Relaxed structures from a DFT study of interstitial H near the interface of Si4O5N2 on Si(001)

They can include metastable forms and reference structures, such as a clean host or a free molecule. Learned potentials proposed many of the starting structures, and made any amorphous part.

A periodic cell (H7N22O54Si154, charge +1), relaxed in r2SCAN:
237
Lattice="11.5491 0 0 0 11.5491 0 -0.5436 -0.5228 28.8671" pbc="T T T"
O 10.91 7.29 0.173
O 0.396 11.343 0.302
O 3.306 11.317 0.327
Si 10.302 11.412 0.501
Si 9.296 3.84 0.576
O 5.151 6.018 0.593
Si 4.948 11.247 0.628
Si 2.197 3.55 0.653
Si 4.572 7.529 0.654
Si 5.199 3.277 0.826
Si 9.465 7.443 1.011
Si 2.272 7.581 1.013
Si 1.847 11.343 1.12
Si 9.56 1.783 1.811
O 5.552 8.064 1.844
Si 5.47 5.23 2.037
Si 1.79 5.518 2.019
Si 9.55 9.575 1.962
Si 5.487 1.451 2.136
Si 1.837 1.819 2.231
Si 9.373 5.511 2.234
Si 5.534 9.656 2.287
Si 1.817 9.414 2.378
Si 7.584 1.713 3.261
Si 11.352 1.851 3.408
Si 7.385 5.598 3.42
Si 11.402 5.552 3.425
Si 7.615 9.646 3.39
Si 3.646 5.553 3.502
Si 11.337 9.447 3.512
Si 3.696 1.717 3.628
Si 3.687 9.559 3.738
Si 7.495 3.641 4.731
Si 7.495 7.604 4.703
Si 7.58 -0.072 4.817
Si 11.353 7.49 4.81
Si 11.361 11.441 4.779
Si 3.698 3.679 4.911
Si 11.378 3.695 4.854
Si 3.696 7.505 4.87
Si 3.639 11.441 5.049
Si 9.404 7.524 6.133
Si 9.475 -0.113 6.189
Si 1.744 3.675 6.231
Si 5.642 3.664 6.211
Si 9.414 3.692 6.156
Si 1.733 7.526 6.182
Si 5.638 7.549 6.181
Si 1.664 11.429 6.249
Si 5.656 11.42 6.218
Si 5.648 5.619 7.546
Si 9.418 5.618 7.534
Si 1.706 9.468 7.529
Si 5.616 9.475 7.546
Si 9.442 9.471 7.504
Si 1.722 1.775 7.607
Si 5.625 1.76 7.589
Si 9.453 1.787 7.565
Si 1.744 5.62 7.572
Si 3.678 1.749 8.914
Si 7.536 1.755 8.938
Si 3.698 5.625 8.908
Si 7.533 5.618 8.942
Si 11.353 5.625 8.918
Si 3.647 9.488 8.862
Si 7.537 9.483 8.904
Si 11.355 9.478 8.897
Si 11.363 1.776 8.952
Si 3.663 7.589 10.243
Si -0.178 -0.166 10.301
Si 3.661 -0.174 10.272
Si 7.528 -0.164 10.311
Si -0.18 3.692 10.288
Si 3.683 3.671 10.256
Si 7.517 3.674 10.277
Si -0.172 7.58 10.264
Si 7.543 7.571 10.267
Si 5.567 -0.168 11.649
Si 9.434 3.647 11.614
Si 1.767 3.663 11.627
Si 5.59 3.679 11.633
Si 1.751 7.55 11.643
Si 5.595 7.635 11.586
Si 9.469 7.6 11.625
Si 1.764 -0.176 11.67
Si 9.458 -0.158 11.678
Si 9.481 5.613 12.845
Si 5.539 5.688 12.853
Si 5.562 1.741 13.019
Si 1.724 1.751 13.037
Si 9.432 1.762 13.046
Si 1.755 5.586 12.963
Si 1.811 9.459 13.06
Si 5.661 9.502 13.071
Si 9.463 9.491 13.069
Si 7.518 5.774 14.046
Si -0.211 5.444 14.25
Si 3.691 5.674 14.311
Si -0.195 1.737 14.428
Si 7.479 1.731 14.387
Si 3.639 1.855 14.422
Si -0.134 9.401 14.395
Si 3.753 9.396 14.463
Si 7.576 9.612 14.514
Si 7.331 3.861 15.296
Si -0.125 7.359 15.544
Si 7.534 7.543 15.599
Si 3.956 -0.122 15.659
Si -0.243 -0.224 15.768
Si -0.266 3.626 15.843
Si 3.61 3.824 15.773
Si 3.74 7.465 15.893
Si 7.646 -0.017 16.051
H 2.774 10.857 16.676
Si 9.068 3.861 16.76
Si 5.632 4.444 16.813
Si 9.486 7.083 16.791
H 2.083 1.559 16.971
Si 5.788 6.797 16.962
Si 1.68 6.895 16.954
Si 1.694 4.378 17.087
Si 1.547 0.182 17.164
Si 5.643 -0.048 17.339
N 9.289 5.427 17.425
Si 9.672 -0.037 17.498
O 8.314 2.752 17.791
O 1.36 7.872 18.247
O 5.351 10.107 18.203
N 5.658 1.339 18.434
O 6.047 3.949 18.36
N 9.772 7.633 18.427
O 10.275 1.115 18.538
O 6.282 6.971 18.519
O 9.477 10.233 18.474
Si 6.913 2.599 18.621
O 1.958 3.664 18.552
Si 9.7 6.004 18.964
Si 9.378 8.93 19.437
Si 1.83 -0.054 19.479
O 11.136 5.442 19.469
N 3.552 -0.103 19.587
O 3.409 8.668 19.57
Si 4.424 9.934 19.557
Si 1.802 8.37 19.718
Si 4.54 1.322 19.799
Si 7.133 7.053 19.904
N 1.037 1.485 20.006
N 7.789 8.662 20.02
Si 10.852 1.32 20.068
O 7.406 2.309 20.122
Si 1.923 3.041 20.055
N 8.482 5.917 20.135
N 1.186 9.984 20.119
N 3.484 2.518 20.578
O 1.357 7.095 20.694
O 7.56 -0.307 20.811
Si 0.437 5.699 20.837
O 10.361 9.015 20.779
O 5.408 9.714 20.813
O 10.583 -0.018 20.919
O 10.128 2.5 20.907
H 6.133 6.827 20.946
O 1.329 4.297 20.983
Si 7.014 9.74 21.084
Si -0.129 10.184 21.226
N 5.366 1.145 21.343
Si 7.049 1.176 21.25
Si 9.007 5.645 21.75
N 10.744 5.866 22.042
H 2.905 0.512 22.085
Si 3.885 1.605 22.088
O 8.611 4.156 22.238
Si 9.242 2.674 22.287
O 7.988 1.648 22.474
O 8.091 6.705 22.557
O 7.311 9.273 22.614
O 0.506 10.385 22.706
Si 7.223 7.818 23.335
O 5.636 7.432 23.373
O 10.178 2.445 23.569
O 3.951 2.041 23.651
Si 10.958 6.162 23.735
H 1.206 4.678 23.776
O 10.807 7.748 24.081
Si 1 10.9 24.197
H 7.072 4.377 24.345
N 0.858 5.458 24.319
O 3.223 8.097 24.342
O 2.514 -0.063 24.37
O 9.636 5.537 24.458
O 0.06 0.573 24.66
Si 4.702 7.514 24.696
Si 3.581 1.038 24.928
N 7.834 7.749 24.931
Si 10.48 1.679 24.961
N 0.876 9.49 25.146
N 7.104 4.954 25.174
Si 8.379 6.085 25.331
O 4.915 0.269 25.426
O 4.595 6.028 25.376
Si 10.903 8.759 25.356
O 9.788 9.922 25.43
O 9.198 0.928 25.604
Si 2.196 8.506 25.553
N 5.376 8.619 25.829
O 10.981 2.807 25.987
Si 1.348 5.551 25.976
Si 7.056 8.832 26.047
N 7.27 10.553 26.028
O 3.026 1.954 26.137
Si 5.727 5.146 26.172
O 1.806 7.08 26.219
Si 8.897 11.019 26.245
O 2.476 4.471 26.401
Si 5.933 -0.081 26.661
O 10.873 7.919 26.732
O 2.959 9.384 26.663
N 5.096 3.672 26.796
Si 3.402 3.288 27.02
N 0.006 5.262 27.022
N 8.868 6.154 26.953
Si 4.453 9.102 27.181
O 6.492 1.299 27.303
Si -0.396 3.625 27.363
O 6.289 6.037 27.42
Si 10.456 6.514 27.437
O 7.453 8.381 27.563
O 9.227 11.013 27.836
Si 6.082 2.754 27.928
N 5.101 10.539 27.887
Si 7.622 6.794 27.957
O 0.727 2.827 28.196
O 4.375 7.888 28.227
O 9.9 3.608 28.349
O 7.437 3.447 28.474
H 1.206 7.306 28.527
N 3.192 2.982 28.734

A periodic cell (H7N22O54Si154, charge +1), relaxed in r2SCAN:
237
Lattice="11.5491 0 0 0 11.5491 0 -0.5436 -0.5228 28.8671" pbc="T T T"
O 10.908 7.3 0.172
O 3.299 11.333 0.321
O 0.39 11.358 0.299
Si 10.296 11.424 0.496
Si 9.292 3.85 0.57
O 5.142 6.029 0.59
Si 4.941 11.258 0.621
Si 2.192 3.561 0.652
Si 4.565 7.54 0.651
Si 5.195 3.286 0.826
Si 9.461 7.454 1.007
Si 2.264 7.595 1.007
Si 1.841 11.358 1.115
Si 9.553 1.795 1.807
O 5.54 8.075 1.844
Si 5.464 5.242 2.033
Si 1.784 5.533 2.013
Si 9.544 9.588 1.956
Si 5.479 1.46 2.134
Si 1.83 1.833 2.229
Si 9.368 5.522 2.229
Si 5.524 9.669 2.282
Si 1.81 9.429 2.372
Si 7.576 1.728 3.257
Si 11.344 1.867 3.404
Si 7.378 5.614 3.412
Si 11.396 5.567 3.419
Si 7.607 9.661 3.382
Si 3.638 5.568 3.497
Si 11.33 9.464 3.506
Si 3.689 1.731 3.626
Si 3.678 9.575 3.734
Si 7.484 3.658 4.724
Si 7.486 7.62 4.695
Si 7.571 -0.058 4.811
Si 11.368 3.712 4.849
Si 11.344 7.507 4.802
Si 11.352 11.456 4.774
Si 3.687 3.695 4.907
Si 3.686 7.521 4.864
Si 3.629 11.456 5.046
Si 9.402 3.714 6.148
Si 9.395 7.543 6.123
Si 1.654 -0.104 6.246
Si 5.647 -0.113 6.213
Si 9.466 -0.096 6.182
Si 1.734 3.692 6.226
Si 5.632 3.682 6.205
Si 1.723 7.543 6.175
Si 5.628 7.565 6.173
Si 5.637 5.636 7.54
Si 9.405 5.642 7.526
Si 1.693 9.484 7.523
Si 5.605 9.491 7.54
Si 9.43 9.488 7.496
Si 1.709 1.792 7.603
Si 5.614 1.778 7.583
Si 9.44 1.808 7.552
Si 1.73 5.638 7.566
Si 3.667 1.769 8.908
Si 7.527 1.777 8.929
Si 11.345 1.8 8.942
Si 3.685 5.642 8.9
Si 7.522 5.642 8.935
Si 11.338 5.644 8.911
Si 3.634 9.508 8.855
Si 7.525 9.5 8.897
Si 11.341 9.496 8.89
Si 3.646 7.608 10.234
Si 3.644 -0.155 10.264
Si 7.521 -0.143 10.299
Si 11.344 -0.143 10.286
Si 3.671 3.692 10.251
Si 7.512 3.697 10.265
Si 11.354 3.713 10.282
Si 7.524 7.593 10.268
Si 11.354 7.598 10.258
Si 1.735 -0.127 11.648
Si 5.558 -0.121 11.632
Si 1.752 3.679 11.619
Si 5.587 3.704 11.615
Si 9.422 3.654 11.612
Si 1.732 7.566 11.63
Si 9.448 7.611 11.626
Si 5.568 7.665 11.587
Si 9.441 -0.148 11.678
Si 9.467 5.62 12.844
Si 5.542 5.711 12.841
Si 1.718 1.781 13.046
Si 5.556 1.784 13.01
Si 9.426 1.768 13.047
Si 1.721 5.604 12.954
Si 1.726 9.492 13.019
Si 5.662 9.546 13.062
Si 9.435 9.496 13.072
Si 7.506 5.779 14.053
Si -0.233 5.435 14.258
Si 3.678 5.659 14.271
Si 3.69 9.784 14.306
Si -0.206 1.708 14.433
Si 7.47 1.726 14.38
Si 3.652 1.872 14.41
Si -0.174 9.429 14.415
Si 7.553 9.639 14.532
Si 7.32 3.857 15.289
Si -0.148 7.362 15.532
H 3.655 8.698 15.537
Si 7.522 7.555 15.596
Si -0.202 -0.228 15.815
Si 3.718 0.013 15.837
Si -0.296 3.599 15.836
Si 3.581 3.83 15.755
Si 7.617 -0.004 16.067
Si 3.712 7.174 16.073
Si 9.048 3.857 16.767
Si 5.616 4.411 16.81
Si 9.472 7.081 16.801
Si 1.716 0.179 17.048
Si 1.579 6.821 17.011
Si 5.842 6.755 17.002
H 1.677 1.677 17.062
Si 1.652 4.33 17.092
Si 5.581 -0.041 17.321
N 9.28 5.424 17.43
Si 9.673 -0.043 17.497
O 8.291 2.752 17.791
O 5.327 10.094 18.179
O 1.316 7.842 18.267
O 6.021 3.927 18.355
N 9.767 7.627 18.432
O 10.239 1.115 18.543
N 5.649 1.324 18.45
O 9.465 10.224 18.468
Si 6.896 2.582 18.63
O 1.97 3.672 18.562
O 6.309 6.933 18.55
Si 9.702 5.998 18.971
Si 1.836 -0.065 19.391
Si 9.383 8.93 19.442
O 11.142 5.441 19.469
O 3.397 8.654 19.544
Si 4.415 9.924 19.544
N 3.554 -0.117 19.617
Si 1.791 8.367 19.722
Si 4.535 1.303 19.817
Si 7.152 7.044 19.938
N 1.036 1.47 19.974
N 7.797 8.653 20.031
Si 10.856 1.315 20.055
O 7.399 2.31 20.13
Si 1.917 3.018 20.055
N 8.494 5.906 20.15
N 1.18 9.984 20.084
N 3.481 2.509 20.585
O 1.36 7.088 20.706
O 7.551 -0.312 20.81
Si 0.443 5.688 20.842
O 10.37 9.016 20.778
O 5.407 9.688 20.794
O 10.582 -0.018 20.916
O 10.136 2.499 20.901
O 1.322 4.279 20.984
H 6.143 6.821 20.971
Si 7.008 9.736 21.081
Si -0.115 10.192 21.209
Si 7.046 1.171 21.258
N 5.364 1.142 21.364
Si 9.016 5.635 21.763
N 10.749 5.858 22.047
H 2.9 0.511 22.102
Si 3.878 1.603 22.098
O 8.614 4.146 22.246
Si 9.251 2.666 22.28
O 8.001 1.637 22.473
O 8.097 6.701 22.563
O 7.301 9.27 22.614
O 0.526 10.386 22.691
Si 7.223 7.815 23.335
O 5.637 7.424 23.375
O 10.189 2.445 23.564
O 3.944 2.051 23.66
Si 10.961 6.162 23.738
H 1.21 4.681 23.779
O 10.804 7.748 24.079
Si 1.006 10.9 24.186
H 7.072 4.377 24.348
N 0.862 5.462 24.321
O 3.223 8.098 24.34
O 2.517 -0.064 24.378
O 9.638 5.538 24.462
O 0.062 0.568 24.654
Si 4.701 7.515 24.695
Si 3.579 1.043 24.932
N 7.834 7.752 24.932
Si 10.486 1.679 24.954
N 0.875 9.491 25.138
N 7.103 4.957 25.175
Si 8.379 6.087 25.331
O 4.916 0.279 25.427
O 4.592 6.031 25.38
Si 10.902 8.762 25.352
O 9.786 9.925 25.427
Si 2.195 8.51 25.549
O 9.202 0.933 25.598
N 5.375 8.624 25.825
O 10.987 2.807 25.983
Si 1.349 5.556 25.978
Si 7.056 8.837 26.043
N 7.27 10.559 26.024
O 3.023 1.955 26.145
Si 5.726 5.149 26.172
O 1.806 7.086 26.221
Si 8.896 11.025 26.239
O 2.475 4.476 26.404
Si 5.934 -0.073 26.659
O 10.872 7.924 26.729
O 2.957 9.39 26.659
N 5.093 3.675 26.797
Si 3.4 3.292 27.021
N 0.004 5.267 27.022
N 8.866 6.158 26.954
Si 4.452 9.11 27.175
O 6.494 1.304 27.307
Si -0.398 3.628 27.358
O 6.287 6.041 27.421
Si 10.455 6.52 27.435
O 7.45 8.388 27.561
O 9.223 11.022 27.832
Si 6.079 2.759 27.928
N 5.099 10.547 27.884
Si 7.619 6.801 27.954
O 0.722 2.833 28.197
O 4.373 7.898 28.224
O 9.894 3.609 28.34
O 7.431 3.458 28.474
H 1.2 7.324 28.522
N 3.188 2.991 28.736

A periodic cell (H7N22O54Si154, charge +1), relaxed in r2SCAN:
237
Lattice="11.5491 0 0 0 11.5491 0 -0.5436 -0.5228 28.8671" pbc="T T T"
O 10.906 7.299 0.173
O 3.303 11.33 0.325
O 0.394 11.354 0.3
Si 10.299 11.421 0.498
Si 9.292 3.848 0.577
O 5.147 6.027 0.593
Si 4.945 11.256 0.625
Si 2.194 3.558 0.653
Si 4.569 7.538 0.654
Si 5.197 3.286 0.827
Si 9.46 7.452 1.01
Si 2.268 7.592 1.012
Si 1.844 11.355 1.119
Si 9.557 1.792 1.811
O 5.548 8.074 1.844
Si 5.468 5.239 2.037
Si 1.788 5.529 2.017
Si 9.548 9.586 1.96
Si 5.485 1.46 2.136
Si 1.834 1.83 2.231
Si 9.37 5.521 2.234
Si 5.531 9.667 2.285
Si 1.816 9.426 2.377
Si 7.582 1.725 3.262
Si 11.349 1.865 3.409
Si 7.383 5.611 3.42
Si 11.4 5.564 3.424
Si 7.613 9.659 3.388
Si 3.643 5.565 3.502
Si 11.336 9.461 3.51
Si 3.695 1.729 3.627
Si 3.686 9.572 3.738
Si 7.493 3.655 4.731
Si 7.495 7.618 4.702
Si 7.58 -0.06 4.817
Si 11.353 7.505 4.807
Si 11.36 11.454 4.779
Si 3.695 3.691 4.91
Si 11.375 3.709 4.855
Si 3.696 7.518 4.87
Si 3.639 11.454 5.05
Si 9.405 7.541 6.13
Si 1.664 -0.106 6.25
Si 9.475 -0.098 6.189
Si 1.743 3.69 6.231
Si 5.64 3.678 6.21
Si 9.411 3.709 6.158
Si 1.733 7.541 6.181
Si 5.639 7.563 6.182
Si 5.656 11.434 6.219
Si 5.648 5.631 7.547
Si 9.418 5.639 7.533
Si 1.707 9.482 7.529
Si 5.617 9.49 7.547
Si 9.443 9.486 7.503
Si 1.722 1.79 7.608
Si 5.625 1.776 7.59
Si 9.454 1.803 7.566
Si 1.744 5.636 7.571
Si 3.679 1.766 8.915
Si 7.537 1.772 8.939
Si 3.697 5.644 8.908
Si 7.535 5.638 8.942
Si 11.353 5.641 8.918
Si 3.648 9.505 8.863
Si 7.539 9.499 8.904
Si 11.356 9.493 8.896
Si 11.364 1.792 8.953
Si 3.657 7.608 10.247
Si -0.177 -0.151 10.302
Si 3.662 -0.157 10.272
Si 7.531 -0.147 10.311
Si -0.174 3.709 10.289
Si 3.689 3.691 10.254
Si 7.537 3.694 10.274
Si -0.178 7.596 10.263
Si 7.526 7.59 10.271
Si 5.569 -0.144 11.647
Si 9.449 3.65 11.628
Si 1.774 3.684 11.626
Si 5.608 3.719 11.614
Si 1.743 7.569 11.646
Si 9.456 7.601 11.614
Si 5.578 7.672 11.604
Si 1.765 -0.16 11.67
Si 9.46 -0.149 11.68
Si 9.484 5.622 12.849
Si 5.541 5.717 12.854
Si 1.753 1.77 13.033
Si 5.606 1.784 12.983
Si 1.755 5.606 12.964
Si 9.466 1.758 13.068
Si 1.781 9.478 13.065
Si 5.617 9.546 13.103
Si 9.43 9.487 13.05
Si 7.519 5.788 14.048
Si -0.208 5.453 14.257
Si 3.692 5.715 14.311
Si 7.498 1.743 14.387
Si 3.7 1.915 14.37
Si -0.182 9.402 14.374
Si -0.144 1.736 14.454
Si 3.693 9.455 14.51
Si 7.555 9.622 14.512
Si 7.333 3.874 15.295
Si -0.126 7.37 15.55
Si 7.53 7.556 15.603
Si 3.941 -0.019 15.662
Si -0.249 -0.246 15.771
Si -0.265 3.629 15.848
Si 3.619 3.852 15.753
Si 3.728 7.493 15.911
Si 7.637 -0.013 16.047
H 2.71 0.516 16.651
Si 9.066 3.865 16.764
Si 5.632 4.458 16.811
Si 9.483 7.088 16.793
Si 5.784 6.811 16.964
Si 1.674 6.875 16.969
H 2.251 9.771 17.017
Si 1.699 4.36 17.074
Si 1.571 11.084 17.168
Si 5.633 -0.037 17.337
N 9.292 5.431 17.426
Si 9.66 -0.042 17.495
O 8.304 2.761 17.792
O 5.34 10.109 18.188
O 1.34 7.781 18.305
N 5.654 1.342 18.44
O 6.036 3.953 18.357
N 9.771 7.635 18.43
O 10.245 1.115 18.532
O 1.973 3.615 18.523
O 6.279 6.971 18.522
O 9.473 10.229 18.474
Si 6.905 2.606 18.624
Si 9.703 6.006 18.966
Si 9.373 8.929 19.44
Si 1.824 -0.073 19.469
O 11.139 5.446 19.472
Si 4.417 9.925 19.544
N 3.546 -0.11 19.582
O 3.406 8.654 19.565
Si 1.805 8.338 19.748
Si 4.536 1.312 19.802
Si 7.132 7.05 19.905
Si 10.848 1.308 20.049
N 1.035 1.461 19.965
Si 1.92 3.016 20.035
N 7.784 8.659 20.019
O 7.399 2.314 20.124
N 8.483 5.916 20.136
N 1.188 9.958 20.139
N 3.477 2.505 20.577
O 1.368 7.075 20.744
O 7.554 -0.31 20.804
Si 0.438 5.683 20.845
O 10.351 9.009 20.786
O 5.402 9.71 20.801
O 10.585 -0.028 20.904
O 10.137 2.49 20.902
H 6.132 6.82 20.947
O 1.321 4.272 20.96
Si 7.006 9.738 21.079
Si 7.046 1.173 21.248
Si -0.134 10.175 21.233
N 5.362 1.139 21.347
Si 9.005 5.638 21.75
N 10.741 5.851 22.046
H 2.903 0.501 22.087
Si 3.879 1.597 22.088
O 8.61 4.145 22.231
Si 9.247 2.666 22.279
O 7.995 1.638 22.468
O 8.088 6.698 22.558
O 7.303 9.269 22.609
O 0.492 10.392 22.714
Si 7.219 7.814 23.332
O 5.631 7.43 23.372
O 3.943 2.041 23.65
O 10.181 2.443 23.564
Si 10.955 6.16 23.737
H 1.196 4.669 23.787
O 10.804 7.747 24.077
Si 0.995 10.904 24.202
H 7.067 4.379 24.345
N 0.856 5.459 24.321
O 3.219 8.1 24.342
O 2.509 -0.063 24.373
O 9.632 5.537 24.461
O 0.06 0.578 24.672
Si 4.697 7.516 24.695
Si 3.576 1.04 24.93
N 7.831 7.752 24.929
Si 10.477 1.684 24.961
N 0.871 9.492 25.147
N 7.099 4.957 25.173
Si 8.375 6.086 25.331
O 4.912 0.274 25.425
O 4.589 6.031 25.378
Si 10.897 8.76 25.353
O 9.783 9.925 25.425
O 9.194 0.932 25.6
Si 2.192 8.51 25.553
N 5.372 8.624 25.826
O 10.973 2.814 25.987
Si 1.345 5.555 25.978
Si 7.053 8.836 26.043
N 7.267 10.557 26.025
O 3.022 1.958 26.138
Si 5.722 5.15 26.172
O 1.802 7.085 26.22
Si 8.893 11.023 26.242
O 2.472 4.475 26.403
Si 5.93 -0.075 26.66
O 10.866 7.922 26.728
O 2.956 9.389 26.662
N 5.092 3.675 26.796
Si 3.399 3.292 27.02
N 0.002 5.267 27.024
N 8.863 6.156 26.954
Si 4.45 9.108 27.179
O 6.489 1.304 27.303
Si -0.4 3.63 27.364
O 6.284 6.041 27.42
Si 10.451 6.518 27.437
O 7.45 8.386 27.56
O 9.225 11.018 27.833
Si 6.079 2.759 27.928
N 5.098 10.545 27.886
Si 7.617 6.799 27.956
O 0.726 2.832 28.194
O 4.372 7.895 28.226
O 9.898 3.613 28.353
O 7.435 3.454 28.472
H 1.202 7.319 28.527
N 3.19 2.988 28.735

A periodic cell (H7N22O54Si154, net moment 1 μB), relaxed in r2SCAN:
237
Lattice="11.5491 0 0 0 11.5491 0 -0.5436 -0.5228 28.8671" pbc="T T T"
O 10.907 7.293 0.167
O 0.385 11.345 0.289
O 3.292 11.319 0.31
Si 10.291 11.416 0.49
Si 2.191 3.553 0.65
Si 9.291 3.841 0.567
O 5.132 6.019 0.579
Si 4.557 7.531 0.641
Si 4.934 11.246 0.616
Si 5.193 3.278 0.823
Si 9.46 7.445 1.003
Si 2.258 7.586 1.004
Si 1.835 11.347 1.109
Si 9.547 1.784 1.801
O 5.537 8.065 1.83
Si 5.457 5.235 2.025
Si 1.777 5.523 2.011
Si 9.537 9.579 1.952
Si 5.471 1.447 2.125
Si 1.824 1.821 2.223
Si 9.362 5.513 2.225
Si 5.517 9.657 2.276
Si 1.803 9.419 2.369
Si 7.566 1.712 3.246
Si 11.338 1.853 3.401
Si 7.368 5.607 3.402
Si 11.388 5.554 3.418
Si 7.598 9.649 3.377
Si 3.633 5.555 3.493
Si 11.323 9.452 3.504
Si 3.683 1.717 3.62
Si 3.672 9.561 3.73
Si 7.463 3.645 4.705
Si 7.476 7.608 4.692
Si 7.562 -0.07 4.806
Si 11.354 3.697 4.847
Si 11.335 7.494 4.802
Si 11.344 11.444 4.775
Si 3.677 3.68 4.9
Si 3.679 7.507 4.863
Si 3.623 11.442 5.043
Si 9.372 3.695 6.125
Si 9.382 7.528 6.121
Si 9.453 -0.109 6.18
Si 1.724 3.675 6.22
Si 5.621 3.668 6.2
Si 1.716 7.527 6.175
Si 5.62 7.552 6.175
Si 1.648 11.431 6.245
Si 5.639 11.422 6.213
Si 9.412 1.802 7.54
Si 5.625 5.62 7.538
Si 9.377 5.612 7.506
Si 1.687 9.468 7.523
Si 5.598 9.477 7.543
Si 9.417 9.474 7.495
Si 1.698 1.779 7.601
Si 5.602 1.766 7.582
Si 1.721 5.618 7.56
Si 3.657 1.753 8.91
Si 7.509 1.758 8.937
Si 11.317 1.799 8.916
Si 3.676 5.626 8.901
Si 7.507 5.625 8.939
Si 11.309 5.603 8.875
Si 3.628 9.49 8.86
Si 7.516 9.486 8.906
Si 11.33 9.48 8.882
Si 3.641 7.589 10.241
Si 11.314 7.55 10.21
Si 3.641 -0.171 10.269
Si 7.495 -0.162 10.318
Si 11.316 -0.137 10.253
Si -0.194 3.695 10.281
Si 3.67 3.676 10.256
Si 7.506 3.68 10.272
Si 7.503 7.577 10.276
Si 1.698 -0.111 11.596
Si 9.425 3.641 11.613
Si 1.758 3.662 11.632
Si 5.584 3.685 11.629
Si 1.679 7.498 11.563
Si 9.44 7.595 11.618
Si 5.556 7.653 11.615
Si 5.536 -0.16 11.669
Si 9.434 -0.159 11.674
Si 9.471 5.608 12.843
Si 1.45 9.465 12.783
Si 5.533 5.692 12.858
Si 5.564 1.76 13.02
Si 9.442 1.754 13.05
Si 1.745 5.591 12.967
Si 1.739 1.754 13.055
Si 5.654 9.521 13.116
Si 9.415 9.485 13.065
H 2.722 9.43 13.839
Si 7.513 5.764 14.055
Si -0.222 5.436 14.253
Si 3.693 5.692 14.32
Si -0.184 1.708 14.44
Si 7.488 1.716 14.382
Si 3.676 1.816 14.434
Si -0.218 9.413 14.393
Si 7.559 9.621 14.526
Si 4.045 9.463 14.811
Si 7.347 3.841 15.3
Si -0.105 7.364 15.528
Si 7.543 7.54 15.6
Si -0.163 -0.242 15.803
Si -0.252 3.611 15.842
Si 3.623 3.814 15.752
Si 3.787 -0.04 15.89
Si 3.794 7.436 15.961
Si 7.638 -0.016 16.064
Si 9.085 3.855 16.767
Si 5.65 4.416 16.818
Si 9.506 7.083 16.782
Si 1.698 6.887 16.949
Si 1.761 0.16 17.043
Si 5.827 6.753 16.982
H 1.726 1.66 17.052
Si 1.716 4.371 17.078
Si 5.62 -0.018 17.356
N 9.307 5.428 17.421
Si 9.704 -0.044 17.477
O 8.333 2.768 17.819
O 1.369 7.85 18.247
O 5.393 10.123 18.238
O 6.059 3.945 18.375
N 9.783 7.634 18.422
O 10.273 1.113 18.529
N 5.696 1.346 18.487
O 6.31 6.952 18.537
O 9.484 10.236 18.468
O 1.997 3.704 18.562
Si 6.935 2.605 18.653
Si 9.718 6.007 18.957
Si 1.864 -0.054 19.383
Si 9.398 8.937 19.43
O 11.153 5.447 19.467
N 3.58 -0.099 19.637
O 3.428 8.671 19.565
Si 4.446 9.941 19.57
Si 1.82 8.376 19.704
Si 4.564 1.322 19.828
Si 7.16 7.056 19.913
Si 10.885 1.322 20.039
N 1.064 1.486 19.967
Si 1.941 3.037 20.045
N 7.813 8.664 20.028
N 8.505 5.918 20.137
N 1.203 9.991 20.077
O 7.431 2.333 20.16
N 3.502 2.528 20.593
O 1.374 7.101 20.694
O 7.567 -0.302 20.825
Si 0.46 5.701 20.83
O 10.385 9.024 20.77
O 5.422 9.698 20.835
O 10.612 -0.007 20.911
O 10.161 2.501 20.894
O 1.341 4.294 20.985
H 6.165 6.832 20.961
Si 7.028 9.741 21.086
Si -0.095 10.195 21.193
Si 7.065 1.183 21.27
N 5.384 1.162 21.385
Si 9.029 5.638 21.744
N 10.762 5.865 22.039
H 2.912 0.528 22.106
Si 3.89 1.619 22.1
O 8.639 4.149 22.236
Si 9.275 2.667 22.269
O 8.028 1.639 22.487
O 8.11 6.688 22.568
O 7.332 9.266 22.619
O 0.536 10.382 22.685
Si 7.237 7.809 23.327
O 5.648 7.424 23.368
O 10.214 2.448 23.556
O 3.945 2.06 23.669
Si 10.966 6.159 23.728
H 1.247 4.71 23.753
O 10.804 7.744 24.075
Si 1.011 10.894 24.177
H 7.08 4.372 24.339
N 0.867 5.459 24.317
O 3.228 8.086 24.334
O 2.521 -0.068 24.376
O 9.652 5.531 24.466
O 0.066 0.559 24.655
Si 4.709 7.508 24.685
Si 3.581 1.041 24.929
Si 10.492 1.674 24.945
N 7.839 7.744 24.929
N 0.879 9.484 25.131
N 7.111 4.947 25.17
Si 8.386 6.08 25.324
Si 10.905 8.756 25.346
O 4.917 0.273 25.424
O 4.601 6.022 25.368
O 9.79 9.919 25.424
Si 2.199 8.501 25.541
O 9.203 0.927 25.583
N 5.379 8.616 25.819
O 10.985 2.797 25.983
Si 1.351 5.55 25.972
Si 7.059 8.829 26.037
N 7.271 10.552 26.019
O 3.024 1.946 26.148
Si 5.732 5.14 26.164
O 1.811 7.079 26.219
Si 8.898 11.022 26.23
O 2.478 4.47 26.399
O 2.962 9.385 26.647
Si 5.933 -0.082 26.655
O 10.875 7.918 26.724
N 5.095 3.668 26.791
N 8.868 6.152 26.949
Si 3.4 3.286 27.019
N 0.005 5.261 27.015
Si 4.453 9.1 27.168
O 6.493 1.295 27.304
Si -0.398 3.622 27.355
O 6.289 6.032 27.414
Si 10.456 6.514 27.43
O 7.451 8.381 27.556
O 9.222 11.022 27.823
Si 6.078 2.75 27.925
Si 7.621 6.793 27.949
N 5.098 10.536 27.879
O 0.724 2.827 28.191
O 4.366 7.884 28.211
O 9.895 3.606 28.338
O 7.433 3.449 28.465
H 1.195 7.313 28.518
N 3.187 2.985 28.732
